Relaxed surfaces of HfW2 (Fd-3m)

Miller indices refer to the conventional cell with roughly a = 7.6 Å. A slab's termination, or an adsorbate's site, needn't be the most stable one. Unless it was free, the lattice is the bulk crystal's, which may come from another functional.

A (111) slab (4 Hf and 8 W atoms), relaxed in RPBE with the first 7 atoms held:
12
Lattice="5.4152 0 0 -2.7076 4.6897 0 0 0 23.2904" pbc="T T F"
W 1.354 2.345 6.447
Hf -1.354 3.908 6.977
W -0.007 1.559 8.464
W 2.715 1.559 8.464
W 1.354 3.916 8.464
Hf -1.354 3.908 10.119
W 4.061 0.782 10.672
Hf 1.354 2.345 11.186
W -1.354 2.375 12.879
W -2.682 4.675 12.879
W -0.026 4.675 12.879
Hf 1.354 2.345 14.238

A (111) slab with CO added as an adsorbate (1 C, 4 Hf, 1 O and 8 W atoms), relaxed in RPBE with the first 7 atoms held:
14
Lattice="5.4152 0 0 -2.7076 4.6897 0 0 0 23.2904" pbc="T T F"
Hf 1.354 2.345 6.535
W -1.354 2.373 7.902
W -2.683 4.675 7.902
W -0.025 4.675 7.902
Hf 1.354 2.345 9.566
W 4.061 0.782 10.119
Hf -1.354 3.908 10.672
W 2.717 1.551 12.343
W 1.353 3.899 12.277
W -0.018 1.571 12.365
Hf -1.401 3.94 13.898
W 1.319 2.294 14.525
C 2.283 0.829 15.348
O -0.081 4.322 15.668

A (111) slab with CO added as an adsorbate (1 C, 4 Hf, 1 O and 8 W atoms), relaxed in RPBE with the first 7 atoms held:
14
Lattice="5.4152 0 0 -2.7076 4.6897 0 0 0 23.2904" pbc="T T F"
W 1.354 2.345 6.447
Hf -1.354 3.908 6.977
W -0.007 1.559 8.464
W 2.715 1.559 8.464
W 1.354 3.916 8.464
Hf -1.354 3.908 10.119
W 4.061 0.782 10.672
Hf 1.355 2.337 11.186
W -1.341 2.368 12.834
W 0.007 4.679 12.835
W -2.665 4.679 13.001
Hf 1.39 2.372 14.326
C 0.246 0.408 14.909
O 0.575 1.005 15.958

A (111) slab with CO added as an adsorbate (1 C, 4 Hf, 1 O and 8 W atoms), relaxed in RPBE with the first 7 atoms held:
14
Lattice="5.4152 0 0 -2.7076 4.6897 0 0 0 23.2904" pbc="T T F"
W 1.354 2.345 6.447
Hf -1.354 3.908 6.977
W -0.007 1.559 8.464
W 2.715 1.559 8.464
W 1.354 3.916 8.464
Hf -1.354 3.908 10.119
W 4.061 0.782 10.672
Hf 1.359 2.342 11.192
W -1.337 2.353 12.84
W 0.002 4.671 12.84
W -2.67 4.668 13.022
Hf 1.371 2.335 14.286
C -2.659 4.662 15.016
O -2.658 4.661 16.219
